Relaxed point defects in Co6Si2B (P-62m)

Each is one defect in a periodic cell, named by the atoms that it adds and removes. Nearby atoms may have rearranged, and its site needn't be the most stable one. Unless it was free, the lattice is the bulk crystal's, which may come from another functional.

P in place of one B atom (B11Co72PSi24, net moment 1.5 μB), relaxed in r2SCAN:
108
Lattice="-3.0642 5.3074 -8.1163 0 0 16.2327 9.4402 5.4503 0" pbc="T T T"
Co 2.434 6.684 -5.419
Co -1.493 5.296 -5.298
Co 5.6 9.392 -5.298
Co -1.81 3.135 -4.039
B -3.049 5.281 -4.007
Co 0.798 5.42 -4.048
Co 4.347 7.47 -4.048
Si 0.089 3.638 -2.706
Co 2.445 4.059 -2.705
Co -1.535 5.305 -2.69
Co 4.702 5.363 -2.705
Co 2.434 6.685 -2.694
Si 6.246 7.192 -2.706
Co 5.613 9.432 -2.69
Co 1.204 2.124 -1.375
Co -1.844 3.194 -1.362
Co 6.999 5.47 -1.375
B -3.053 5.288 -1.341
Co 0.783 5.405 -1.345
B 3.202 5.354 -1.346
Co 4.368 7.474 -1.345
Co -0.788 1.365 -0.132
Si 3.065 1.817 0
Si 0.084 3.628 -0.006
Si 6.334 3.705 0
Co 2.44 4.054 0.004
Co -1.541 5.302 0.006
Co 4.709 5.364 0.004
Co 2.434 6.684 0.01
Si 6.256 7.192 -0.006
Co 5.619 9.436 0.006
P 0 0.001 1.353
Co 1.166 2.094 1.353
Co -1.819 3.15 1.353
Co 4.437 3.216 1.353
B -3.047 5.278 1.353
Co 0.778 5.404 1.353
B 3.204 5.352 1.353
Co 7.044 5.487 1.353
Co 4.372 7.478 1.353
Si 3.065 1.817 2.705
Si 0.084 3.628 2.711
Si 6.334 3.705 2.705
Co 2.44 4.054 2.701
Co -1.541 5.302 2.699
Co 4.709 5.364 2.701
Co 2.434 6.684 2.695
Si 6.256 7.192 2.711
Co 5.619 9.436 2.699
Co -0.788 1.365 2.838
B -3.053 5.288 4.046
Co 1.204 2.124 4.081
Co -1.844 3.194 4.068
Co 4.438 3.214 4.059
Co 0.783 5.405 4.051
B 3.202 5.354 4.051
Co 6.999 5.47 4.081
Co 4.368 7.474 4.051
Co -0.758 1.313 5.411
Si 3.075 1.819 5.429
Si 0.089 3.638 5.412
Si 6.328 3.696 5.429
Co 2.445 4.059 5.41
Co -1.535 5.305 5.395
Co 4.702 5.363 5.41
Co 2.434 6.685 5.399
Si 6.246 7.192 5.412
Co 5.613 9.432 5.395
Co -1.81 3.135 6.745
B -3.049 5.281 6.713
Co 1.178 2.103 6.769
Co 4.434 3.22 6.776
Co 0.798 5.42 6.753
B 3.198 5.361 6.764
Co 7.03 5.482 6.769
Co 4.347 7.47 6.753
Co -1.493 5.296 8.003
Co 5.6 9.392 8.003
Co -0.755 1.308 8.129
Si 3.065 1.812 8.122
Si 0.088 3.63 8.106
Si 6.338 3.702 8.122
Co 2.438 4.057 8.115
Co 4.707 5.368 8.115
Co 2.434 6.684 8.125
Si 6.253 7.189 8.106
Co 1.176 2.111 9.469
Co -1.82 3.152 9.469
Co 4.431 3.225 9.469
B 3.206 5.348 9.469
Co 0.778 5.408 9.469
Co 7.024 5.488 9.469
Co 4.368 7.48 9.469
Co -0.755 1.308 10.809
Si 3.065 1.812 10.816
Si 0.088 3.63 10.832
Si 6.338 3.702 10.816
Co 2.438 4.057 10.823
Co 4.707 5.368 10.823
Si 6.253 7.189 10.832
Co 1.178 2.103 12.169
Co 4.434 3.22 12.162
B 3.198 5.361 12.174
Co 7.03 5.482 12.169
Co -0.758 1.313 13.527
Si 3.075 1.819 13.51
Si 6.328 3.696 13.51
Co 4.438 3.214 14.879

Sn in place of one Co atom (B12Co71Si24Sn, net moment 3.9 μB), relaxed in r2SCAN:
108
Lattice="-3.0642 5.3074 -8.1163 0 0 16.2327 9.4402 5.4503 0" pbc="T T T"
B -2.86 4.955 -6.663
Co -1.485 5.307 -5.352
Co 2.429 6.693 -5.407
Co 5.587 9.39 -5.352
B -3.035 5.258 -4.058
Co 0.786 5.414 -4.054
Co 4.359 7.476 -4.054
Co -1.806 3.128 -4.034
Si 0.085 3.643 -2.681
Co 2.435 4.077 -2.7
Co -1.536 5.303 -2.707
Co 4.692 5.38 -2.7
Co 2.424 6.702 -2.744
Si 6.243 7.199 -2.681
Co 5.616 9.432 -2.707
Co 1.22 2.162 -1.355
B -3.051 5.284 -1.357
B 3.18 5.393 -1.36
Co 0.796 5.488 -1.368
Co 6.958 5.475 -1.355
Co 4.289 7.505 -1.368
Co -1.831 3.172 -1.343
Sn -0.727 1.259 0
Si 3.063 1.822 0
Si 6.331 3.709 0
Si 0.148 3.789 0
Co 2.454 4.089 0
Co -1.55 5.318 0
Co 4.672 5.37 0
Co 2.415 6.718 0
Si 6.085 7.217 0
Co 5.61 9.451 0
Co -1.831 3.172 1.343
Co 1.22 2.162 1.355
Co 4.431 3.225 1.354
B -3.051 5.284 1.357
B 3.18 5.393 1.36
Co 0.796 5.488 1.368
Co 6.958 5.475 1.355
Co 4.289 7.505 1.368
Co -0.72 1.247 2.719
Si 3.071 1.828 2.709
Si 0.085 3.643 2.681
Si 6.321 3.705 2.709
Co 2.435 4.077 2.7
Co -1.536 5.303 2.707
Co 4.692 5.38 2.7
Co 2.424 6.702 2.744
Si 6.243 7.199 2.681
Co 5.616 9.432 2.707
Co 1.173 2.118 4.047
Co -1.806 3.128 4.034
Co 4.422 3.242 4.047
Co 7.019 5.494 4.047
B -3.035 5.258 4.058
Co 0.786 5.414 4.054
B 3.201 5.357 4.065
Co 4.359 7.476 4.054
Co -0.744 1.289 5.376
Si 3.051 1.837 5.387
Si 0.093 3.636 5.396
Si 6.324 3.727 5.387
Co 2.433 4.066 5.414
Co -1.485 5.307 5.352
Co 4.702 5.376 5.414
Co 2.429 6.693 5.407
Si 6.245 7.188 5.396
Co 5.587 9.39 5.352
Co -1.795 3.108 6.745
B -2.86 4.955 6.663
Co 1.159 2.106 6.754
Co 4.433 3.223 6.751
Co 0.788 5.418 6.764
B 3.196 5.366 6.763
Co 7.037 5.499 6.754
Co 4.354 7.477 6.764
Co -0.748 1.296 8.116
Si 3.038 1.848 8.116
Si 0.099 3.628 8.116
Si 6.321 3.743 8.116
Co 2.437 4.069 8.116
Co -1.508 5.252 8.116
Co 4.698 5.374 8.116
Co 2.427 6.697 8.116
Si 6.249 7.179 8.116
Co 5.646 9.382 8.116
Co 1.159 2.106 9.478
Co -1.795 3.108 9.488
Co 4.433 3.223 9.482
Co 0.788 5.418 9.468
B 3.196 5.366 9.47
Co 7.037 5.499 9.478
Co 4.354 7.477 9.468
Si 3.051 1.837 10.846
Si 0.093 3.636 10.837
Si 6.324 3.727 10.846
Co 2.433 4.066 10.818
Co 4.702 5.376 10.818
Si 6.245 7.188 10.837
Co -0.744 1.289 10.857
Co 1.173 2.118 12.185
Co 4.422 3.242 12.185
B 3.201 5.357 12.167
Co 7.019 5.494 12.185
Co -0.72 1.247 13.513
Si 3.071 1.828 13.523
Si 6.321 3.705 13.523
Co 4.431 3.225 14.879

Sn in place of one Si atom (B12Co72Si23Sn, net moment 0.1 μB), relaxed in r2SCAN:
108
Lattice="-3.0642 5.3074 -8.1163 0 0 16.2327 9.4402 5.4503 0" pbc="T T T"
B -2.985 5.252 -6.752
Co -1.51 5.217 -5.379
Co 2.411 6.659 -5.415
Si 0.108 7.076 -5.38
Co 5.588 9.475 -5.404
B -3.012 5.29 -4.054
Co 0.793 5.306 -4.064
Co 4.23 7.532 -4.074
Co 7.558 8.548 -4.049
Si 0.101 3.539 -2.745
Co 2.475 4.009 -2.7
Co -1.522 5.24 -2.692
Co 4.69 5.425 -2.712
Co 2.418 6.679 -2.744
Si 0.07 7.098 -2.747
Si 6.122 7.245 -2.728
Co 5.568 9.477 -2.729
Co 0.82 5.425 -1.417
B 3.187 5.356 -1.366
Co 7.055 5.623 -1.36
Co 4.221 7.525 -1.36
Co 7.467 8.539 -1.404
B 6.386 10.72 -1.365
Sn 0.088 3.545 0
Si 6.337 3.827 0
Co 2.558 4.042 0
Co -1.616 5.327 0
Co 4.699 5.428 0
Co 2.408 6.682 0
Co 8.712 6.66 0
Si 0.059 7.093 0
Si 6.137 7.251 0
Co 5.556 9.467 0
Co 1.347 1.948 1.415
Co 4.515 3.252 1.359
Co 0.82 5.425 1.417
B 3.187 5.356 1.366
Co 7.055 5.623 1.36
Co 4.221 7.525 1.36
Co 7.467 8.539 1.404
B 6.386 10.72 1.365
Co -0.716 1.319 2.697
Si 0.101 3.539 2.745
Si 6.341 3.832 2.702
Co 2.475 4.009 2.7
Co -1.522 5.24 2.692
Co 4.69 5.425 2.712
Co 2.418 6.679 2.744
Si 0.07 7.098 2.747
Si 6.122 7.245 2.728
Co 5.568 9.477 2.729
Co 4.504 3.271 4.049
Co 7.558 8.548 4.049
Co 1.264 2.034 4.064
B -3.012 5.29 4.054
Co 0.793 5.306 4.064
B 3.186 5.313 4.064
Co 7.061 5.626 4.055
Co 4.23 7.532 4.074
Co -0.721 1.32 5.408
Si 0.09 3.537 5.402
Si 6.331 3.83 5.408
Co 2.466 4.014 5.414
Co -1.51 5.217 5.379
Co 4.693 5.423 5.417
Co 2.411 6.659 5.415
Si 0.108 7.076 5.38
Si 6.147 7.255 5.415
Co 5.588 9.475 5.404
Co 1.263 2.066 6.754
Co 4.485 3.242 6.752
B -2.985 5.252 6.752
Co 0.776 5.308 6.76
B 3.182 5.321 6.764
Co 7.056 5.619 6.76
Co 4.227 7.521 6.767
Co 7.567 8.558 6.756
Co -0.73 1.329 8.116
Si 0.092 3.541 8.116
Si 6.321 3.823 8.116
Co 2.465 4.017 8.116
Co -1.505 5.22 8.116
Co 4.691 5.416 8.116
Co 2.404 6.657 8.116
Si 0.1 7.084 8.116
Si 6.148 7.247 8.116
Co 5.582 9.456 8.116
Co 1.263 2.066 9.479
Co 4.485 3.242 9.48
Co 0.776 5.308 9.473
B 3.182 5.321 9.469
Co 7.056 5.619 9.472
Co 4.227 7.521 9.466
Co 7.567 8.558 9.476
Co -0.721 1.32 10.825
Si 0.09 3.537 10.831
Si 6.331 3.83 10.825
Co 2.466 4.014 10.818
Co 4.693 5.423 10.816
Si 6.147 7.255 10.818
Co 1.264 2.034 12.169
Co 4.504 3.271 12.184
B 3.186 5.313 12.168
Co 7.061 5.626 12.178
Co -0.716 1.319 13.535
Si 6.341 3.832 13.531
Co 1.347 1.948 14.818
Co 4.515 3.252 14.873

Sn in place of one B atom (B11Co72Si24Sn, net moment 1.8 μB), relaxed in r2SCAN:
108
Lattice="-3.0642 5.3074 -8.1163 0 0 16.2327 9.4402 5.4503 0" pbc="T T T"
Sn -3.034 5.256 -6.764
Co 2.432 6.689 -5.437
Co -1.349 5.304 -5.112
Co 5.521 9.27 -5.112
Co -1.792 3.104 -4.047
B -3.061 5.301 -4.02
Co 0.851 5.426 -4.021
Co 4.316 7.426 -4.021
Si 0.089 3.644 -2.72
Co 2.454 4.061 -2.699
Co -1.53 5.318 -2.68
Co 4.696 5.355 -2.699
Co 2.429 6.694 -2.675
Si 6.24 7.195 -2.72
Co 5.6 9.434 -2.68
Co 1.21 2.151 -1.39
Co -1.872 3.242 -1.388
Co 6.973 5.478 -1.39
B -3.044 5.273 -1.339
Co 0.785 5.403 -1.346
B 3.196 5.365 -1.345
Co 4.369 7.472 -1.346
Co -0.859 1.488 -0.242
Si 3.089 1.835 -0.016
Si 0.089 3.643 -0.008
Si 6.306 3.693 -0.016
Co 2.445 4.069 -0.003
Co -1.531 5.307 0.007
Co 4.694 5.367 -0.003
Co 2.428 6.695 0.014
Si 6.241 7.195 -0.008
Co 5.61 9.43 0.007
Co 1.224 2.158 1.353
Co -1.823 3.158 1.353
Co 4.428 3.23 1.353
B -3.033 5.253 1.353
Co 0.781 5.408 1.353
B 3.198 5.361 1.353
Co 6.959 5.469 1.353
Co 4.366 7.478 1.353
Si 3.089 1.835 2.722
Si 0.089 3.643 2.713
Si 6.306 3.693 2.722
Co 2.445 4.069 2.708
Co -1.531 5.307 2.699
Co 4.694 5.367 2.708
Co 2.428 6.695 2.691
Si 6.241 7.195 2.713
Co 5.61 9.43 2.699
Co -0.859 1.488 2.947
B -3.044 5.273 4.044
Co 1.21 2.151 4.096
Co -1.872 3.242 4.093
Co 4.435 3.218 4.066
Co 0.785 5.403 4.051
B 3.196 5.365 4.051
Co 6.973 5.478 4.096
Co 4.369 7.472 4.051
Co -0.757 1.311 5.43
Si 3.079 1.821 5.432
Si 0.089 3.644 5.425
Si 6.324 3.694 5.432
Co 2.454 4.061 5.404
Co -1.53 5.318 5.386
Co 4.696 5.355 5.404
Co 2.429 6.694 5.381
Si 6.24 7.195 5.425
Co 5.6 9.434 5.386
B -3.061 5.301 6.725
Co 0.851 5.426 6.726
Co 4.316 7.426 6.726
Co 1.187 2.1 6.772
Co -1.792 3.104 6.753
Co 4.431 3.227 6.778
B 3.192 5.371 6.763
Co 7.028 5.472 6.772
Co -1.349 5.304 7.817
Co 5.521 9.27 7.817
Co -0.737 1.277 8.125
Si 3.071 1.814 8.122
Si 0.117 3.615 8.104
Si 6.334 3.698 8.122
Co 2.443 4.06 8.12
Co 4.703 5.364 8.12
Co 2.432 6.689 8.142
Si 6.251 7.156 8.104
Co 1.182 2.102 9.469
Co -1.768 3.062 9.469
Co 4.429 3.229 9.469
Co 0.764 5.409 9.469
B 3.204 5.351 9.469
Co 7.029 5.478 9.469
Co 4.374 7.493 9.469
Co -0.737 1.277 10.813
Si 3.071 1.814 10.816
Si 0.117 3.615 10.835
Si 6.334 3.698 10.816
Co 2.443 4.06 10.818
Co 4.703 5.364 10.818
Si 6.251 7.156 10.835
Co 1.187 2.1 12.166
Co 4.431 3.227 12.16
B 3.192 5.371 12.175
Co 7.028 5.472 12.166
Co -0.757 1.311 13.508
Si 3.079 1.821 13.506
Si 6.324 3.694 13.506
Co 4.435 3.218 14.872

W in place of one Co atom (B12Co71Si24W, net moment 1.8 μB), relaxed in r2SCAN:
108
Lattice="-3.0642 5.3074 -8.1163 0 0 16.2327 9.4402 5.4503 0" pbc="T T T"
B -2.968 5.285 -6.764
Co -1.515 5.24 -5.36
Co 2.401 6.644 -5.398
Co 5.591 9.474 -5.448
Co 4.231 7.539 -4.053
Co 0.789 5.299 -4.011
Co 7.485 8.538 -4.026
B 6.364 10.709 -4.048
Si 0.08 3.532 -2.682
Co 2.468 4.015 -2.659
Co -1.526 5.233 -2.744
Co 4.7 5.431 -2.726
Co 2.407 6.66 -2.697
Si 0.093 7.089 -2.704
Si 6.135 7.25 -2.662
Co 5.583 9.476 -2.661
Co 1.227 2.06 -1.365
B -2.965 5.285 -1.346
Co 0.75 5.316 -1.348
B 3.229 5.344 -1.348
Co 7.083 5.609 -1.34
Co 4.222 7.513 -1.339
Co 7.585 8.565 -1.338
Co -0.693 1.321 0.028
Si 0.103 3.529 0.049
Si 6.332 3.82 0.038
Co 2.458 4.038 -0.037
Co 4.698 5.418 0.039
Co 2.391 6.662 -0.002
Si 0.062 7.084 0.041
Si 6.144 7.253 0
Co 5.58 9.468 -0.026
Co -1.514 5.263 0.058
Co 1.409 1.986 1.353
Co 4.435 3.196 1.353
Co 0.793 5.312 1.353
B 3.151 5.311 1.353
Co 7.054 5.634 1.353
Co 4.208 7.529 1.353
Co 7.541 8.555 1.353
B 6.387 10.695 1.353
Co -1.514 5.263 2.648
Co -0.693 1.321 2.677
Si 0.103 3.529 2.656
Si 6.332 3.82 2.668
Co 2.458 4.038 2.742
Co 4.698 5.418 2.666
Co 2.391 6.662 2.708
Si 0.062 7.084 2.665
Si 6.144 7.253 2.705
Co 5.58 9.468 2.731
Si 3.145 1.844 2.901
Co 7.083 5.609 4.046
Co 4.222 7.513 4.045
Co 7.585 8.565 4.043
Co 1.227 2.06 4.07
Co 4.548 3.299 4.073
B -2.965 5.285 4.051
Co 0.75 5.316 4.054
B 3.229 5.344 4.054
Co -0.719 1.315 5.425
Si 0.08 3.532 5.388
Si 6.35 3.838 5.443
Co 2.468 4.015 5.364
Co -1.526 5.233 5.45
Co 4.7 5.431 5.432
Co 2.407 6.66 5.403
Si 0.093 7.089 5.409
Si 6.135 7.25 5.368
Co 5.583 9.476 5.367
Co 1.308 1.998 6.741
Co 0.789 5.299 6.716
B 3.169 5.304 6.748
Co 7.485 8.538 6.732
Co 4.497 3.252 6.755
Co 7.048 5.649 6.76
Co 4.231 7.539 6.759
B 6.364 10.709 6.754
Si 0.028 3.47 7.882
Co -0.713 1.288 8.103
Si 6.335 3.833 8.102
Co 2.47 4.011 8.113
Co -1.515 5.24 8.065
Co 4.701 5.431 8.091
Co 2.401 6.644 8.103
Si 6.16 7.267 8.149
Co 5.591 9.474 8.154
Co 1.169 2.203 9.469
Co -1.776 3.129 9.469
Co 4.507 3.268 9.469
W 0.738 5.276 9.469
B 3.237 5.322 9.469
Co 7.064 5.608 9.469
Co 4.239 7.513 9.469
Co -0.713 1.288 10.835
Si 6.335 3.833 10.836
Co 2.47 4.011 10.825
Co 4.701 5.431 10.847
Si 6.16 7.267 10.789
Si 0.028 3.47 11.056
Co 1.308 1.998 12.197
Co 4.497 3.252 12.183
B 3.169 5.304 12.19
Co 7.048 5.649 12.178
Co -0.719 1.315 13.513
Si 6.35 3.838 13.495
Co 4.548 3.299 14.865
Si 3.145 1.844 16.037

W in place of one Si atom (B12Co72Si23W, net moment 0.5 μB), relaxed in r2SCAN:
108
Lattice="-3.0642 5.3074 -8.1163 0 0 16.2327 9.4402 5.4503 0" pbc="T T T"
B -2.982 5.236 -6.76
Co -1.509 5.22 -5.379
Co 2.407 6.651 -5.397
Si 0.106 7.066 -5.365
Co 5.592 9.474 -5.4
B -3.015 5.301 -4.059
Co 4.222 7.534 -4.067
Co 0.783 5.272 -4.04
Co 7.583 8.552 -4.041
Si 0.066 7.09 -2.754
Co 2.465 4.001 -2.687
Co -1.52 5.24 -2.692
Co 4.693 5.429 -2.707
Co 2.414 6.667 -2.735
Si 6.13 7.255 -2.727
Co 5.575 9.485 -2.73
Si 0.09 3.529 -2.647
Co 1.347 1.962 -1.355
B -3.048 5.283 -1.357
B 3.196 5.344 -1.356
Co 0.808 5.399 -1.36
Co 7.062 5.628 -1.352
Co 4.226 7.535 -1.362
Co 7.47 8.557 -1.342
Co -0.698 1.257 0
W 0.086 3.543 0
Si 6.337 3.827 0
Co 2.499 4.027 0
Co -1.579 5.286 0
Co 4.702 5.427 0
Co 2.414 6.682 0
Si 6.122 7.249 0
Co 5.55 9.484 0
Co 7.47 8.557 1.342
Co 1.347 1.962 1.355
Co 4.518 3.253 1.363
B -3.048 5.283 1.357
B 3.196 5.344 1.356
Co 0.808 5.399 1.36
Co 7.062 5.628 1.352
Co 4.226 7.535 1.362
Si 0.09 3.529 2.647
Co -0.705 1.321 2.666
Si 6.344 3.84 2.706
Co 2.465 4.001 2.687
Co -1.52 5.24 2.692
Co 4.693 5.429 2.707
Co 2.414 6.667 2.735
Si 6.13 7.255 2.727
Co 5.575 9.485 2.73
Si 0.066 7.09 2.754
Co 4.502 3.272 4.047
Co 0.783 5.272 4.04
Co 7.071 5.639 4.048
Co 7.583 8.552 4.041
Co 1.245 2.05 4.05
B -3.015 5.301 4.059
B 3.187 5.303 4.053
Co 4.222 7.534 4.067
Co -0.722 1.323 5.413
Si 0.088 3.537 5.418
Si 6.335 3.838 5.404
Co 2.463 4.009 5.408
Co -1.509 5.22 5.379
Co 4.692 5.423 5.411
Co 2.407 6.651 5.397
Si 0.106 7.066 5.365
Si 6.146 7.26 5.405
Co 5.592 9.474 5.4
Co 4.486 3.239 6.745
Co 1.265 2.057 6.758
B -2.982 5.236 6.76
Co 0.777 5.315 6.756
B 3.18 5.319 6.758
Co 7.053 5.627 6.758
Co 4.219 7.517 6.759
Co 7.556 8.557 6.761
Co -0.735 1.336 8.116
Si 3.123 1.803 8.116
Si 0.094 3.54 8.116
Si 6.316 3.824 8.116
Co 2.462 4.021 8.116
Co -1.498 5.215 8.116
Co 4.687 5.415 8.116
Co 2.411 6.656 8.116
Si 0.127 7.084 8.116
Si 6.137 7.245 8.116
Co 5.58 9.449 8.116
Co 1.265 2.057 9.474
Co 4.486 3.239 9.488
Co 0.777 5.315 9.477
B 3.18 5.319 9.475
Co 7.053 5.627 9.475
Co 4.219 7.517 9.473
Co 7.556 8.557 9.472
Co -0.722 1.323 10.82
Si 0.088 3.537 10.814
Si 6.335 3.838 10.829
Co 2.463 4.009 10.825
Co 4.692 5.423 10.822
Si 6.146 7.26 10.827
Co 1.245 2.05 12.182
Co 4.502 3.272 12.186
B 3.187 5.303 12.179
Co 7.071 5.639 12.184
Si 6.344 3.84 13.527
Co -0.705 1.321 13.567
Co 4.518 3.253 14.869

W in place of one B atom (B11Co72Si24W, net moment 4.7 μB), relaxed in r2SCAN:
108
Lattice="-3.0642 5.3074 -8.1163 0 0 16.2327 9.4402 5.4503 0" pbc="T T T"
Co 2.442 6.67 -5.4
Co -1.305 5.297 -5.261
Co 5.506 9.229 -5.261
Co -1.793 3.105 -4.093
Co 0.852 5.369 -4.027
Co 4.364 7.397 -4.027
Co -1.565 5.315 -2.783
Co 5.619 9.463 -2.783
Si 0.068 3.629 -2.693
Co 2.446 4.042 -2.681
Co 4.717 5.353 -2.681
Co 2.435 6.683 -2.696
Si 6.264 7.206 -2.693
Co -1.901 3.293 -1.405
Co 0.772 5.397 -1.366
Co 4.38 7.48 -1.366
Co 1.194 2.13 -1.32
B 3.201 5.356 -1.35
Co 6.999 5.481 -1.32
Co -0.906 1.569 -0.125
Si 3.113 1.832 -0.007
Si 0.083 3.672 0.013
Si 6.297 3.67 -0.007
Co 2.44 4.074 0.003
Co -1.547 5.322 -0.044
Co 4.693 5.374 0.003
Co 2.431 6.691 -0.013
Si 6.218 7.214 0.013
Co 5.605 9.451 -0.044
W -0.002 0.003 1.353
Co 1.203 2.123 1.353
Co 4.428 3.23 1.353
Co -1.894 3.28 1.353
B -3.026 5.241 1.353
B 3.188 5.379 1.353
Co 0.77 5.455 1.353
Co 7.001 5.47 1.353
Co 4.331 7.511 1.353
Si 3.113 1.832 2.713
Si 0.083 3.672 2.692
Si 6.297 3.67 2.713
Co 2.44 4.074 2.703
Co -1.547 5.322 2.749
Co 4.693 5.374 2.703
Co 2.431 6.691 2.718
Si 6.218 7.214 2.692
Co 5.605 9.451 2.749
Co -0.906 1.569 2.83
B -0.015 0.027 3.881
Co 1.194 2.13 4.025
Co 6.999 5.481 4.025
Co 4.429 3.23 4.054
Co -1.901 3.293 4.111
Co 0.772 5.397 4.071
B 3.201 5.356 4.055
Co 4.38 7.48 4.071
Co -0.768 1.33 5.33
Si 3.068 1.8 5.386
Si 0.068 3.629 5.398
Si 6.348 3.693 5.386
Co 2.446 4.042 5.386
Co 4.717 5.353 5.386
Co 2.435 6.683 5.402
Si 6.264 7.206 5.398
Co -1.565 5.315 5.489
Co 5.619 9.463 5.489
B -0.009 0.016 6.719
Co 1.151 2.088 6.733
Co 4.433 3.222 6.728
Co 0.852 5.369 6.732
Co 7.056 5.498 6.733
Co 4.364 7.397 6.732
Co -1.793 3.105 6.798
B 3.213 5.335 6.751
Co -1.305 5.297 7.966
Co 5.506 9.229 7.966
Si 3.088 1.819 8.058
Si 6.321 3.686 8.058
Co 2.453 4.037 8.114
Co 4.718 5.344 8.114
Co 2.442 6.67 8.106
Co -0.738 1.278 8.166
Si 0.114 3.559 8.177
Si 6.301 7.131 8.177
Co 1.271 2.044 9.469
Co -1.864 3.228 9.469
Co 4.446 3.2 9.469
B 3.21 5.341 9.469
Co 0.839 5.399 9.469
Co 7.034 5.372 9.469
Co 4.345 7.423 9.469
Co -0.738 1.278 10.772
Si 0.114 3.559 10.762
Co 2.453 4.037 10.824
Co 4.718 5.344 10.824
Si 6.301 7.131 10.762
Si 3.088 1.819 10.88
Si 6.321 3.686 10.88
B -0.009 0.016 12.219
Co 1.151 2.088 12.205
Co 4.433 3.222 12.211
B 3.213 5.335 12.187
Co 7.056 5.498 12.205
Co -0.768 1.33 13.608
Si 3.068 1.8 13.552
Si 6.348 3.693 13.552
Co 4.429 3.23 14.884
B -0.015 0.027 15.057

Ga in place of one Co atom (B12Co71GaSi24, net moment 2.9 μB), relaxed in r2SCAN:
108
Lattice="-3.0642 5.3074 -8.1163 0 0 16.2327 9.4402 5.4503 0" pbc="T T T"
B -2.946 5.103 -6.698
Co -1.509 5.297 -5.369
Co 2.431 6.69 -5.408
Co 5.608 9.406 -5.369
Co 0.782 5.418 -4.057
Co 4.357 7.482 -4.057
Co -1.809 3.133 -4.048
B -3.04 5.266 -4.039
Si 0.085 3.645 -2.692
Co 2.432 4.063 -2.701
Co -1.539 5.295 -2.693
Co 4.706 5.376 -2.701
Co 2.431 6.69 -2.726
Si 6.241 7.199 -2.692
Co 5.624 9.43 -2.693
B 3.194 5.368 -1.355
Co 0.791 5.461 -1.36
Co 4.315 7.495 -1.36
Co 1.143 2.114 -1.346
Co -1.8 3.118 -1.334
B -3.055 5.291 -1.35
Co 7.038 5.518 -1.346
Ga -0.737 1.276 0
Si 3.035 1.819 0
Si 0.118 3.727 0
Si 6.348 3.732 0
Co 2.441 4.066 0
Co -1.551 5.298 0
Co 4.698 5.369 0
Co 2.428 6.696 0
Si 6.153 7.211 0
Co 5.627 9.443 0
Co 1.143 2.114 1.346
Co -1.8 3.118 1.334
Co 4.436 3.218 1.349
B -3.055 5.291 1.35
Co 7.038 5.518 1.346
B 3.194 5.368 1.355
Co 0.791 5.461 1.36
Co 4.315 7.495 1.36
Co -0.731 1.266 2.723
Si 3.05 1.824 2.696
Si 0.085 3.645 2.692
Si 6.335 3.721 2.696
Co 2.432 4.063 2.701
Co -1.539 5.295 2.693
Co 4.706 5.376 2.701
Co 2.431 6.69 2.726
Si 6.241 7.199 2.692
Co 5.624 9.43 2.693
Co -1.809 3.133 4.048
Co 4.43 3.227 4.046
B -3.04 5.266 4.039
Co 1.166 2.107 4.056
Co 0.782 5.418 4.057
B 3.203 5.352 4.059
Co 7.032 5.494 4.056
Co 4.357 7.482 4.057
Co -0.751 1.301 5.409
Si 3.055 1.829 5.395
Si 0.09 3.635 5.41
Si 6.329 3.719 5.395
Co 2.435 4.062 5.411
Co -1.509 5.297 5.369
Co 4.705 5.373 5.411
Co 2.431 6.69 5.408
Si 6.247 7.19 5.41
Co 5.608 9.406 5.369
B -2.946 5.103 6.698
Co 1.172 2.107 6.763
Co -1.813 3.14 6.758
Co 4.435 3.218 6.756
Co 0.784 5.423 6.765
B 3.198 5.361 6.762
Co 7.03 5.489 6.763
Co 4.352 7.483 6.765
Co -0.756 1.31 8.116
Si 3.049 1.834 8.116
Si 0.091 3.637 8.116
Si 6.327 3.727 8.116
Co 2.438 4.066 8.116
Co -1.535 5.268 8.116
Co 4.7 5.372 8.116
Co 2.429 6.694 8.116
Si 6.245 7.19 8.116
Co 5.645 9.414 8.116
Co 1.172 2.107 9.469
Co -1.813 3.14 9.475
Co 4.435 3.218 9.477
Co 0.784 5.423 9.467
B 3.198 5.361 9.471
Co 7.03 5.489 9.469
Co 4.352 7.483 9.467
Co -0.751 1.301 10.824
Si 3.055 1.829 10.838
Si 0.09 3.635 10.823
Si 6.329 3.719 10.838
Co 2.435 4.062 10.821
Co 4.705 5.373 10.821
Si 6.247 7.19 10.823
Co 1.166 2.107 12.177
Co 4.43 3.227 12.186
B 3.203 5.352 12.174
Co 7.032 5.494 12.177
Co -0.731 1.266 13.51
Si 3.05 1.824 13.537
Si 6.335 3.721 13.537
Co 4.436 3.218 14.884
